Relaxed structures from a DFT study of the Si vacancy at the Si core of the basal 30° Shockley partial in SiC (P63mc)

They can include metastable forms and reference structures, such as a clean host or a free molecule. Learned potentials proposed many of the starting structures, and made any amorphous part.

The defect in the dipole's cell (C448Si447, charge +2), relaxed in r2SCAN:
895
Lattice="19.1785 -20.1684 -0.681 18.2296 20.1684 0.7312 0 0 12.3107" pbc="T T T"
C 15.403 -0.329 0.101
C 20.729 -0.311 0.055
C 26.081 -0.269 0.091
Si 11.869 0.265 0.052
Si 17.152 0.313 0.054
Si 27.748 0.483 0.095
C 17.27 -17.956 0.161
Si 20.834 -17.332 0.176
C 20.886 -15.442 0.234
Si 19.115 -14.807 0.243
Si 19.106 -4.728 0.24
C 19.059 -2.832 0.176
C 24.445 -2.797 0.217
Si 15.494 -2.218 0.204
Si 20.822 -2.201 0.161
C 15.554 -15.43 0.265
C 19.14 -12.912 0.281
C 24.501 -12.928 0.307
Si 15.589 -12.282 0.318
Si 20.926 -12.29 0.284
C 15.593 -10.401 0.323
C 20.932 -10.397 0.3
Si 17.37 -9.769 0.3
Si 22.714 -9.766 0.322
C 17.363 -7.877 0.288
C 22.706 -7.861 0.32
Si 15.582 -7.259 0.302
Si 20.918 -7.245 0.289
C 15.564 -5.374 0.278
C 20.899 -5.351 0.254
Si 13.782 -4.755 0.316
Si 24.474 -4.703 0.29
C 13.745 -2.862 0.282
Si 10.249 -2.318 0.338
Si 26.226 -2.164 0.264
C 13.807 -12.898 0.36
C 10.257 -10.393 0.432
C 26.287 -10.405 0.379
Si 12.037 -9.772 0.377
Si 28.07 -9.773 0.442
C 12.032 -7.893 0.359
Si 10.252 -7.284 0.42
Si 26.283 -7.223 0.388
C 10.248 -5.414 0.423
C 26.278 -5.308 0.361
C 28.065 -7.857 0.462
Si 8.477 -4.784 0.495
Si 29.886 -4.7 0.511
C 8.485 -2.907 0.533
C 29.92 -2.797 0.546
C 31.664 -5.345 0.567
Si 4.995 -2.221 0.641
Si 31.743 -2.193 0.635
Si 8.665 0.247 0.589
C 3.214 -2.844 0.651
C 5.069 -0.328 0.739
C 31.898 -0.296 0.752
Si 3.321 0.312 0.761
Si 35.416 0.324 0.797
Si 30.192 0.37 0.807
C 3.422 2.202 0.859
Si 7.049 2.786 0.93
Si 33.75 2.853 0.928
C 8.846 2.114 0.986
C 30.241 2.26 0.986
C 7.09 4.684 0.989
Si 5.303 5.336 0.955
Si 7.112 7.856 1.034
Si 10.699 5.295 1.119
Si 32.027 5.387 1.056
C 10.69 7.211 1.119
Si 28.517 2.945 1.181
C 28.493 4.81 1.182
C 26.71 7.291 1.249
Si 12.472 7.852 1.202
Si 28.487 7.907 1.182
C 12.463 9.755 1.208
Si 24.924 10.401 1.235
C 24.927 12.28 1.226
Si 12.469 12.923 1.23
C 12.499 4.684 1.26
Si 16.077 5.351 1.336
Si 26.713 5.418 1.272
C 16.053 7.248 1.286
C 21.384 7.266 1.322
Si 17.826 7.879 1.31
Si 23.152 7.9 1.298
C 17.816 9.768 1.292
C 23.149 9.776 1.273
Si 14.246 10.391 1.255
Si 19.594 10.402 1.294
C 14.249 12.295 1.268
C 19.6 12.295 1.296
Si 17.823 12.917 1.299
Si 23.156 12.91 1.27
C 17.846 14.808 1.322
C 23.17 14.792 1.296
Si 16.075 15.44 1.314
Si 21.406 15.432 1.327
C 14.344 2.19 1.434
C 24.991 2.254 1.374
Si 12.525 2.786 1.359
Si 17.918 2.839 1.449
Si 23.217 2.87 1.417
C 17.868 4.727 1.373
C 23.182 4.752 1.352
Si 21.401 5.377 1.364
C 16.12 17.338 1.363
Si 17.916 17.964 1.39
C 19.712 2.216 1.46
C 17.992 19.86 1.466
C 18.071 -0.321 1.601
C 23.389 -0.292 1.599
Si 14.456 0.299 1.613
Si 19.816 0.323 1.572
Si 25.138 0.381 1.576
C 19.928 -17.959 1.699
Si 18.169 -17.326 1.713
C 16.399 -2.845 1.743
C 21.74 -2.819 1.719
Si 18.154 -2.21 1.703
Si 23.509 -2.182 1.725
C 12.667 -0.351 1.701
C 18.215 -15.438 1.775
Si 16.451 -14.8 1.807
Si 21.793 -14.815 1.784
C 16.471 -12.91 1.846
C 21.818 -12.916 1.82
Si 18.254 -12.287 1.826
Si 23.607 -12.296 1.844
C 18.26 -10.399 1.837
Si 20.039 -9.767 1.837
C 14.694 -7.879 1.849
C 20.031 -7.87 1.828
Si 18.248 -7.251 1.821
C 18.228 -5.363 1.79
C 23.584 -5.334 1.83
Si 16.442 -4.738 1.8
Si 21.783 -4.719 1.788
C 27.184 -2.743 1.842
Si 12.829 -2.234 1.813
Si 12.927 -12.269 1.913
C 12.927 -10.396 1.907
C 23.609 -10.397 1.866
Si 14.703 -9.767 1.866
Si 25.393 -9.766 1.909
C 25.387 -7.852 1.917
Si 12.913 -7.264 1.886
Si 23.597 -7.236 1.864
C 12.894 -5.379 1.871
Si 11.113 -4.757 1.946
Si 27.183 -4.672 1.908
Si 9.364 -9.773 1.98
C 9.361 -7.9 1.965
Si 7.588 -7.275 2.024
Si 28.963 -7.229 2.016
C 7.596 -5.401 2.045
C 28.967 -5.319 2.021
C 11.068 -2.832 1.952
Si 28.991 -2.103 2.045
Si 5.836 -4.749 2.101
Si 32.574 -4.719 2.126
Si 7.663 -2.259 2.114
C 29.103 -0.214 2.139
C 5.873 -2.856 2.155
C 32.616 -2.818 2.177
Si 2.343 -2.208 2.199
Si 34.422 -2.2 2.227
C 7.824 -0.368 2.192
C 2.411 -0.313 2.276
C 34.508 -0.303 2.322
Si 0.66 0.32 2.292
Si 6.023 0.287 2.269
Si 32.758 0.338 2.334
C 6.123 2.174 2.436
Si 4.343 2.819 2.417
C 32.852 2.225 2.459
Si 31.116 2.883 2.531
C 4.393 4.713 2.476
Si 9.781 2.726 2.618
C 9.792 4.645 2.622
C 31.131 4.761 2.602
Si 8.001 5.307 2.553
C 8.008 7.22 2.579
Si 9.793 7.847 2.647
C 27.597 2.49 2.73
Si 29.379 5.426 2.701
C 29.377 7.295 2.712
C 9.786 9.755 2.671
Si 11.568 10.391 2.736
C 25.821 4.793 2.831
Si 13.396 5.329 2.802
C 13.376 7.232 2.758
C 24.042 7.283 2.838
Si 15.153 7.868 2.811
Si 25.815 7.907 2.791
C 15.142 9.762 2.802
C 20.484 9.773 2.834
C 25.815 9.776 2.766
Si 16.923 10.397 2.826
Si 22.259 10.405 2.815
C 11.566 12.303 2.755
C 16.927 12.295 2.834
C 22.265 12.291 2.812
Si 15.148 12.918 2.816
Si 20.492 12.917 2.835
C 15.169 14.813 2.838
C 11.609 2.136 2.901
Si 25.829 2.914 2.874
C 15.194 4.714 2.875
C 20.529 4.737 2.916
Si 18.743 5.364 2.905
Si 24.045 5.404 2.872
C 18.721 7.257 2.858
Si 20.491 7.889 2.856
C 20.511 14.803 2.86
Si 18.744 15.437 2.871
C 18.786 17.332 2.922
C 17.043 2.207 2.996
C 22.36 2.231 2.978
Si 15.24 2.825 2.963
Si 20.573 2.851 2.986
C 15.411 -0.333 3.146
C 20.72 -0.311 3.137
Si 17.155 0.312 3.111
Si 22.462 0.34 3.105
C 17.267 -17.955 3.24
Si 20.82 -2.202 3.239
C 25.915 -0.292 3.162
Si 20.836 -17.332 3.251
C 15.553 -15.431 3.344
C 20.887 -15.442 3.311
Si 19.116 -14.807 3.321
C 20.898 -5.352 3.333
Si 19.105 -4.729 3.319
C 13.746 -2.866 3.339
C 19.057 -2.832 3.257
C 24.447 -2.786 3.294
Si 15.494 -2.222 3.269
Si 26.251 -2.135 3.328
Si 11.795 0.255 3.301
C 13.807 -12.899 3.44
C 19.141 -12.912 3.359
C 24.499 -12.924 3.384
Si 15.588 -12.282 3.394
Si 20.927 -12.289 3.361
C 15.593 -10.401 3.398
C 20.932 -10.397 3.377
Si 17.37 -9.769 3.377
Si 22.714 -9.766 3.399
C 12.033 -7.892 3.436
C 17.363 -7.877 3.364
C 22.706 -7.862 3.398
Si 15.583 -7.259 3.379
Si 20.918 -7.245 3.367
C 15.564 -5.374 3.353
C 26.279 -5.307 3.439
Si 13.783 -4.757 3.389
Si 24.478 -4.7 3.367
C 10.256 -10.392 3.511
C 26.287 -10.405 3.457
Si 12.037 -9.771 3.453
Si 28.07 -9.773 3.519
C 28.066 -7.856 3.539
Si 10.252 -7.285 3.489
Si 26.283 -7.223 3.465
C 10.247 -5.416 3.494
C 31.656 -5.336 3.642
Si 8.475 -4.79 3.584
Si 29.877 -4.685 3.576
C 8.473 -2.917 3.643
C 29.898 -2.761 3.606
Si 10.229 -2.316 3.599
C 3.215 -2.843 3.722
Si 4.996 -2.221 3.71
Si 31.717 -2.173 3.704
C 5.078 -0.327 3.782
C 31.773 -0.273 3.818
Si 3.325 0.312 3.818
Si 8.594 0.262 3.838
Si 29.99 0.396 3.772
Si 35.411 0.324 3.876
C 3.425 2.202 3.933
Si 7.035 2.801 4.015
Si 33.747 2.853 4.005
Si 5.3 5.341 4.033
C 8.812 2.138 4.082
C 30.197 2.256 4.06
C 7.082 4.694 4.068
Si 32.026 5.386 4.135
Si 7.112 7.856 4.112
C 10.22 -0.506 4.162
Si 28.499 2.959 4.23
Si 10.7 5.295 4.194
C 10.691 7.212 4.195
C 12.505 4.689 4.332
C 28.482 4.818 4.262
Si 26.706 5.425 4.341
C 26.708 7.296 4.326
Si 12.473 7.852 4.279
Si 28.486 7.909 4.261
C 12.463 9.755 4.285
Si 14.245 10.393 4.332
Si 24.925 10.403 4.312
C 14.246 12.298 4.345
C 24.927 12.281 4.303
Si 12.465 12.928 4.306
Si 23.156 12.911 4.345
Si 12.538 2.796 4.431
C 23.178 4.759 4.43
Si 16.075 5.35 4.414
Si 21.397 5.381 4.443
C 16.052 7.247 4.364
C 21.383 7.268 4.4
Si 17.826 7.879 4.388
Si 23.15 7.902 4.376
C 17.816 9.768 4.37
C 23.149 9.778 4.351
Si 19.593 10.402 4.372
C 19.599 12.295 4.374
Si 17.823 12.918 4.377
C 17.845 14.808 4.401
C 23.171 14.793 4.369
Si 16.074 15.441 4.391
Si 21.406 15.433 4.402
C 16.119 17.337 4.441
C 14.361 2.192 4.507
C 19.709 2.216 4.54
C 24.983 2.273 4.456
Si 17.915 2.837 4.528
Si 23.204 2.881 4.496
C 17.866 4.726 4.452
Si 17.915 17.965 4.469
C 17.989 19.86 4.548
Si 25.067 0.403 4.624
C 18.053 -0.319 4.681
C 23.358 -0.295 4.691
Si 14.541 0.298 4.676
Si 19.805 0.323 4.653
C 19.93 -17.959 4.775
Si 18.17 -17.327 4.789
C 16.388 -2.841 4.822
C 21.739 -2.82 4.797
Si 18.146 -2.209 4.782
Si 23.507 -2.187 4.803
C 12.851 -0.366 4.759
C 18.216 -15.438 4.853
Si 16.451 -14.8 4.884
Si 21.791 -14.811 4.862
C 16.471 -12.909 4.924
C 21.817 -12.913 4.898
Si 18.254 -12.287 4.904
Si 23.606 -12.296 4.922
C 18.259 -10.399 4.915
C 23.609 -10.397 4.944
Si 14.708 -9.774 4.943
Si 20.039 -9.767 4.914
C 14.705 -7.893 4.927
C 20.03 -7.87 4.906
Si 18.246 -7.251 4.898
Si 23.597 -7.236 4.94
C 12.928 -5.418 4.949
C 18.224 -5.362 4.868
C 23.584 -5.333 4.906
Si 16.436 -4.736 4.879
Si 21.782 -4.72 4.865
C 27.189 -2.738 4.924
Si 12.875 -2.26 4.887
Si 12.926 -12.27 4.991
C 12.927 -10.397 4.985
Si 25.393 -9.766 4.987
C 9.364 -7.892 5.044
C 25.387 -7.852 4.995
Si 12.93 -7.284 4.964
Si 11.153 -4.837 5.02
Si 27.182 -4.676 4.983
C 11.168 -3.008 5.022
Si 9.365 -9.769 5.059
Si 7.586 -7.276 5.104
Si 28.964 -7.228 5.092
C 7.588 -5.406 5.125
C 28.969 -5.311 5.097
Si 29.01 -2.169 5.148
Si 5.826 -4.755 5.179
Si 32.571 -4.716 5.199
C 5.84 -2.87 5.235
C 32.608 -2.811 5.244
Si 7.6 -2.251 5.195
Si 2.35 -2.208 5.276
Si 34.415 -2.198 5.299
C 7.613 -0.358 5.291
C 29.138 -0.263 5.345
C 2.43 -0.313 5.352
C 34.482 -0.301 5.386
Si 0.669 0.319 5.367
Si 5.927 0.303 5.359
Si 32.722 0.339 5.385
C 6.099 2.188 5.516
C 32.838 2.223 5.531
Si 4.333 2.831 5.496
Si 31.103 2.874 5.596
C 4.387 4.72 5.554
Si 8.003 5.308 5.63
Si 27.588 0.542 5.717
Si 9.8 2.739 5.685
C 9.798 4.652 5.699
C 31.124 4.753 5.678
C 8.008 7.221 5.656
Si 9.793 7.846 5.724
C 9.787 9.755 5.748
C 27.592 2.336 5.794
Si 29.376 5.422 5.779
C 13.374 7.23 5.837
C 29.375 7.291 5.792
C 25.816 9.779 5.845
Si 11.568 10.392 5.813
C 11.566 12.305 5.832
C 10.245 -0.515 5.901
C 25.825 4.796 5.908
Si 13.394 5.326 5.883
Si 24.045 5.408 5.95
C 18.721 7.258 5.935
C 24.043 7.285 5.915
Si 15.152 7.867 5.889
Si 20.491 7.89 5.935
Si 25.816 7.91 5.87
C 15.141 9.762 5.879
C 20.484 9.773 5.912
Si 16.922 10.397 5.904
Si 22.26 10.406 5.893
C 16.926 12.295 5.911
C 22.266 12.293 5.889
Si 15.147 12.919 5.893
Si 20.492 12.918 5.913
C 15.166 14.815 5.914
C 20.513 14.804 5.938
Si 18.745 15.438 5.948
C 11.639 2.154 5.96
Si 15.237 2.824 6.044
Si 25.823 2.944 5.953
C 15.192 4.714 5.957
C 20.529 4.738 5.995
Si 18.743 5.365 5.983
C 18.79 17.333 5.998
C 17.041 2.207 6.079
C 22.36 2.233 6.059
Si 20.572 2.853 6.066
C 20.716 -0.312 6.217
C 26.062 -0.26 6.23
Si 11.869 0.265 6.208
Si 17.151 0.313 6.21
Si 22.451 0.344 6.196
C 17.263 -17.955 6.313
Si 20.835 -17.332 6.33
C 19.057 -2.833 6.332
Si 20.819 -2.202 6.317
C 15.403 -0.329 6.257
C 15.551 -15.432 6.42
C 20.887 -15.441 6.389
Si 19.116 -14.806 6.398
C 19.141 -12.912 6.436
Si 20.927 -12.289 6.439
C 17.362 -7.877 6.443
Si 20.918 -7.245 6.444
C 15.563 -5.374 6.434
C 20.898 -5.352 6.41
Si 19.105 -4.729 6.396
Si 24.474 -4.704 6.446
C 13.745 -2.862 6.437
C 24.447 -2.793 6.373
Si 15.494 -2.218 6.359
Si 26.229 -2.17 6.409
C 13.805 -12.903 6.516
C 24.501 -12.927 6.462
Si 15.588 -12.283 6.473
C 15.592 -10.402 6.478
C 20.932 -10.397 6.455
C 26.288 -10.405 6.534
Si 12.036 -9.772 6.533
Si 17.37 -9.769 6.456
Si 22.714 -9.765 6.477
C 12.032 -7.893 6.514
C 22.706 -7.861 6.475
Si 15.582 -7.259 6.457
Si 26.282 -7.225 6.543
C 26.278 -5.307 6.516
Si 13.782 -4.755 6.472
Si 10.249 -2.318 6.494
C 10.256 -10.394 6.589
Si 28.071 -9.773 6.596
C 28.066 -7.854 6.616
Si 10.252 -7.284 6.576
C 10.248 -5.414 6.579
C 31.662 -5.341 6.72
Si 8.477 -4.784 6.651
Si 29.885 -4.702 6.663
C 8.485 -2.907 6.688
C 29.915 -2.787 6.699
Si 8.665 0.248 6.744
C 3.214 -2.844 6.806
Si 4.995 -2.221 6.796
Si 31.735 -2.192 6.79
C 5.069 -0.328 6.894
C 31.827 -0.292 6.917
Si 3.321 0.313 6.916
Si 35.403 0.324 6.944
Si 30.113 0.382 6.949
C 3.423 2.203 7.013
C 8.847 2.114 7.142
C 30.205 2.249 7.144
Si 7.05 2.786 7.086
Si 33.742 2.851 7.078
C 7.09 4.684 7.144
Si 5.304 5.337 7.11
Si 32.023 5.382 7.21
Si 7.112 7.857 7.19
Si 28.499 2.941 7.314
C 28.476 4.79 7.334
Si 10.699 5.295 7.275
C 10.69 7.212 7.274
Si 28.486 7.907 7.34
C 12.499 4.684 7.416
Si 26.705 5.423 7.424
C 16.053 7.248 7.441
C 26.708 7.292 7.404
Si 12.472 7.853 7.357
C 12.463 9.756 7.363
C 17.816 9.768 7.447
C 23.149 9.777 7.429
Si 14.246 10.392 7.41
Si 24.924 10.402 7.391
C 14.248 12.296 7.423
C 24.927 12.28 7.382
Si 12.468 12.924 7.384
Si 23.156 12.91 7.426
C 25.001 2.268 7.53
Si 12.525 2.786 7.515
C 17.868 4.727 7.53
C 23.184 4.757 7.508
Si 16.077 5.352 7.492
Si 21.4 5.379 7.521
C 21.384 7.267 7.478
Si 17.826 7.879 7.465
Si 23.151 7.901 7.455
Si 19.594 10.402 7.45
C 19.599 12.295 7.451
Si 17.823 12.918 7.454
C 17.844 14.808 7.477
C 23.17 14.792 7.452
Si 16.073 15.441 7.467
Si 21.406 15.432 7.482
C 16.117 17.339 7.514
Si 17.914 17.965 7.543
C 14.344 2.19 7.59
C 19.713 2.217 7.62
Si 17.918 2.839 7.606
Si 23.212 2.879 7.575
C 17.984 19.861 7.617
Si 19.814 0.323 7.735
Si 25.097 0.396 7.703
C 18.07 -0.321 7.759
C 23.389 -0.295 7.756
Si 14.455 0.299 7.769
C 19.927 -17.959 7.851
Si 18.168 -17.326 7.864
C 18.215 -15.438 7.929
Si 21.794 -14.815 7.939
C 18.227 -5.363 7.945
Si 21.782 -4.72 7.944
C 16.399 -2.845 7.899
C 21.741 -2.819 7.875
Si 18.153 -2.21 7.86
Si 23.509 -2.191 7.883
C 12.667 -0.351 7.857
Si 16.451 -14.8 7.96
C 16.471 -12.91 8
C 21.818 -12.916 7.975
Si 18.254 -12.287 7.981
Si 23.607 -12.296 7.999
C 18.26 -10.4 7.992
C 23.609 -10.397 8.021
Si 14.702 -9.77 8.021
Si 20.039 -9.767 7.992
C 14.693 -7.881 8.005
C 20.031 -7.87 7.984
Si 12.912 -7.264 8.041
Si 18.248 -7.252 7.976
Si 23.597 -7.237 8.018
C 12.894 -5.379 8.027
C 23.583 -5.335 7.984
Si 16.441 -4.738 7.956
C 27.188 -2.743 8.001
Si 12.829 -2.233 7.968
Si 12.924 -12.275 8.067
C 12.925 -10.401 8.062
Si 9.363 -9.773 8.136
Si 25.393 -9.767 8.065
C 9.361 -7.9 8.121
C 25.387 -7.852 8.072
Si 11.113 -4.757 8.101
Si 27.182 -4.683 8.063
C 11.068 -2.832 8.108
Si 7.587 -7.275 8.18
Si 28.964 -7.232 8.171
C 7.596 -5.401 8.2
C 28.97 -5.318 8.178
Si 29.016 -2.186 8.236
Si 5.836 -4.749 8.256
Si 32.575 -4.722 8.28
C 5.873 -2.856 8.311
C 32.618 -2.819 8.328
Si 7.663 -2.259 8.269
C 7.824 -0.368 8.347
Si 2.343 -2.208 8.353
Si 34.424 -2.201 8.379
C 2.411 -0.313 8.429
C 29.152 -0.271 8.436
Si 0.66 0.32 8.442
Si 6.023 0.287 8.424
C 34.502 -0.304 8.469
Si 32.754 0.337 8.482
C 6.123 2.174 8.591
C 32.844 2.222 8.61
Si 4.343 2.819 8.572
C 4.394 4.713 8.632
Si 31.11 2.877 8.688
Si 8.001 5.307 8.708
C 8.008 7.22 8.734
Si 9.781 2.726 8.773
C 9.792 4.645 8.777
C 31.125 4.752 8.755
Si 9.793 7.847 8.802
C 9.786 9.755 8.826
Si 27.624 0.529 8.922
C 27.603 2.324 8.89
Si 29.369 5.405 8.86
C 13.376 7.232 8.913
C 29.372 7.279 8.867
Si 25.816 7.906 8.949
C 25.815 9.774 8.923
Si 11.568 10.391 8.891
C 11.567 12.303 8.91
Si 25.832 2.933 9.043
C 15.193 4.714 9.031
C 25.829 4.789 8.988
Si 13.396 5.329 8.957
Si 24.049 5.404 9.03
C 18.722 7.257 9.013
C 24.044 7.281 8.993
Si 15.153 7.868 8.966
Si 20.492 7.888 9.013
C 15.142 9.762 8.957
C 20.484 9.772 8.99
Si 16.923 10.397 8.982
Si 22.26 10.405 8.971
C 16.927 12.294 8.989
C 22.265 12.291 8.967
Si 15.149 12.917 8.971
Si 20.492 12.917 8.991
C 15.17 14.812 8.992
C 20.511 14.803 9.015
Si 18.744 15.437 9.025
C 11.608 2.136 9.056
C 22.371 2.23 9.137
Si 15.24 2.825 9.118
Si 20.579 2.85 9.144
C 20.533 4.736 9.073
Si 18.745 5.364 9.061
C 18.786 17.332 9.074
C 17.042 2.207 9.152
C 15.41 -0.333 9.302
C 20.731 -0.31 9.295
C 26.065 -0.27 9.303
Si 17.155 0.312 9.268
Si 22.477 0.34 9.275
C 17.269 -17.955 9.39
Si 20.836 -17.333 9.405
C 19.06 -2.831 9.412
Si 15.494 -2.221 9.425
Si 20.823 -2.201 9.396
C 15.554 -15.43 9.496
C 20.887 -15.442 9.466
Si 19.116 -14.807 9.475
C 19.141 -12.912 9.514
C 24.499 -12.924 9.54
Si 15.589 -12.282 9.548
Si 20.927 -12.29 9.516
C 20.932 -10.397 9.533
Si 17.37 -9.769 9.533
C 17.362 -7.877 9.519
Si 15.582 -7.26 9.535
Si 20.918 -7.245 9.522
C 15.564 -5.375 9.508
C 20.899 -5.351 9.488
Si 13.783 -4.757 9.544
Si 19.105 -4.728 9.474
Si 24.474 -4.705 9.524
C 13.745 -2.866 9.494
C 24.448 -2.796 9.451
Si 26.231 -2.174 9.494
Si 11.794 0.255 9.457
C 13.807 -12.9 9.592
C 15.592 -10.401 9.553
C 26.287 -10.406 9.612
Si 12.036 -9.773 9.609
Si 22.714 -9.766 9.555
C 12.032 -7.894 9.591
C 22.706 -7.862 9.553
Si 10.252 -7.285 9.644
Si 26.283 -7.225 9.622
C 10.247 -5.417 9.649
C 26.279 -5.308 9.595
C 10.256 -10.395 9.665
Si 28.07 -9.774 9.675
C 28.066 -7.857 9.694
Si 8.475 -4.79 9.739
Si 29.887 -4.706 9.745
C 31.664 -5.345 9.799
C 8.473 -2.917 9.799
C 29.92 -2.791 9.78
Si 10.229 -2.316 9.754
C 3.214 -2.843 9.877
Si 4.996 -2.221 9.865
Si 31.741 -2.195 9.871
C 5.078 -0.327 9.937
C 31.841 -0.294 9.997
Si 3.324 0.312 9.973
Si 8.594 0.262 9.993
Si 35.421 0.325 10.024
Si 30.124 0.382 10.07
C 3.424 2.202 10.088
C 8.812 2.138 10.238
C 30.216 2.25 10.23
Si 7.035 2.801 10.171
Si 33.75 2.854 10.156
C 7.082 4.694 10.223
Si 5.3 5.341 10.188
C 10.219 -0.506 10.317
Si 10.7 5.295 10.349
Si 32.027 5.386 10.287
Si 7.111 7.856 10.267
Si 28.497 2.914 10.436
C 28.477 4.775 10.421
C 10.691 7.211 10.35
Si 12.473 7.852 10.435
Si 28.485 7.905 10.415
C 12.463 9.755 10.441
C 12.505 4.689 10.487
Si 26.709 5.415 10.508
C 16.052 7.247 10.519
C 26.71 7.287 10.483
Si 17.826 7.878 10.543
Si 23.153 7.899 10.534
C 17.816 9.767 10.525
C 23.149 9.775 10.507
Si 14.247 10.391 10.488
Si 19.594 10.402 10.528
Si 24.925 10.401 10.468
C 14.249 12.295 10.501
C 19.6 12.294 10.529
C 24.927 12.281 10.458
Si 12.469 12.922 10.463
Si 17.824 12.917 10.532
Si 23.156 12.911 10.501
C 23.171 14.793 10.524
Si 16.076 15.439 10.546
C 25.017 2.259 10.615
Si 12.538 2.796 10.586
C 17.867 4.726 10.607
C 23.189 4.752 10.586
Si 16.076 5.35 10.569
Si 21.404 5.377 10.599
C 21.386 7.265 10.556
C 17.846 14.807 10.556
Si 21.406 15.433 10.557
C 16.122 17.336 10.594
Si 17.917 17.964 10.622
C 14.36 2.192 10.662
C 19.711 2.215 10.695
Si 17.916 2.837 10.683
Si 23.226 2.872 10.656
C 17.995 19.86 10.697
C 18.056 -0.319 10.836
C 23.412 -0.292 10.836
Si 14.54 0.298 10.831
Si 19.81 0.322 10.809
Si 25.146 0.384 10.814
C 19.931 -17.96 10.93
Si 18.171 -17.327 10.944
Si 18.148 -2.209 10.937
C 12.851 -0.366 10.914
C 18.215 -15.438 11.007
Si 16.452 -14.799 11.038
Si 21.79 -14.812 11.018
C 18.225 -5.362 11.023
Si 16.437 -4.736 11.034
Si 21.784 -4.719 11.021
C 16.389 -2.841 10.977
C 21.744 -2.818 10.952
Si 12.875 -2.26 11.042
Si 23.513 -2.187 10.961
C 16.471 -12.909 11.078
C 21.816 -12.914 11.053
Si 12.926 -12.271 11.144
Si 18.254 -12.287 11.059
Si 23.606 -12.297 11.078
C 12.927 -10.397 11.139
C 18.259 -10.399 11.07
C 23.609 -10.398 11.099
Si 14.708 -9.774 11.099
Si 20.039 -9.767 11.07
Si 25.393 -9.767 11.143
C 14.705 -7.893 11.082
C 20.03 -7.87 11.062
Si 12.93 -7.284 11.119
Si 18.246 -7.251 11.054
Si 23.597 -7.237 11.096
C 12.928 -5.418 11.104
C 23.583 -5.336 11.062
Si 27.184 -4.678 11.143
C 27.191 -2.739 11.082
Si 9.365 -9.77 11.214
C 9.364 -7.893 11.199
C 25.387 -7.852 11.15
Si 28.964 -7.232 11.25
Si 11.153 -4.837 11.176
C 11.168 -3.008 11.178
Si 7.586 -7.276 11.259
C 7.588 -5.406 11.28
C 28.97 -5.32 11.257
Si 5.826 -4.755 11.334
Si 29.026 -2.171 11.319
Si 32.577 -4.724 11.359
C 5.84 -2.869 11.39
C 32.623 -2.823 11.406
Si 7.6 -2.251 11.351
Si 2.35 -2.208 11.432
C 7.612 -0.358 11.446
Si 34.428 -2.201 11.457
C 2.431 -0.313 11.507
C 29.177 -0.269 11.525
C 34.521 -0.305 11.541
Si 0.67 0.318 11.522
Si 5.926 0.303 11.515
Si 32.782 0.339 11.556
C 6.099 2.188 11.671
C 32.857 2.225 11.685
Si 4.332 2.831 11.652
C 4.387 4.72 11.71
Si 9.8 2.739 11.841
Si 31.125 2.886 11.767
C 31.133 4.762 11.83
Si 8.003 5.308 11.785
C 8.008 7.221 11.812
C 9.797 4.652 11.854
Si 29.378 5.416 11.932
C 29.376 7.288 11.941
Si 9.793 7.846 11.88
C 9.787 9.754 11.904
C 27.621 2.292 12.012
Si 13.394 5.326 12.038
C 13.374 7.23 11.992
Si 15.153 7.866 12.044
Si 25.818 7.906 12.027
C 15.142 9.761 12.035
C 25.816 9.776 12
Si 11.568 10.39 11.969
Si 22.26 10.405 12.048
C 11.567 12.302 11.988
C 22.266 12.293 12.045
Si 15.149 12.916 12.049
C 10.244 -0.515 12.056
C 11.639 2.154 12.116
Si 25.856 2.913 12.131
C 15.192 4.714 12.111
C 20.531 4.736 12.149
C 25.835 4.778 12.069
Si 18.745 5.363 12.138
Si 24.055 5.397 12.109
C 18.722 7.257 12.09
C 24.047 7.278 12.072
Si 20.492 7.888 12.09
C 20.485 9.772 12.067
Si 16.923 10.396 12.059
C 16.927 12.294 12.067
Si 20.492 12.918 12.068
C 15.171 14.811 12.07
C 20.513 14.804 12.093
Si 18.746 15.438 12.104
C 17.041 2.207 12.233
C 22.366 2.229 12.208
Si 15.237 2.824 12.199
Si 20.578 2.85 12.218
C 18.79 17.333 12.154
Si 22.476 0.338 12.343
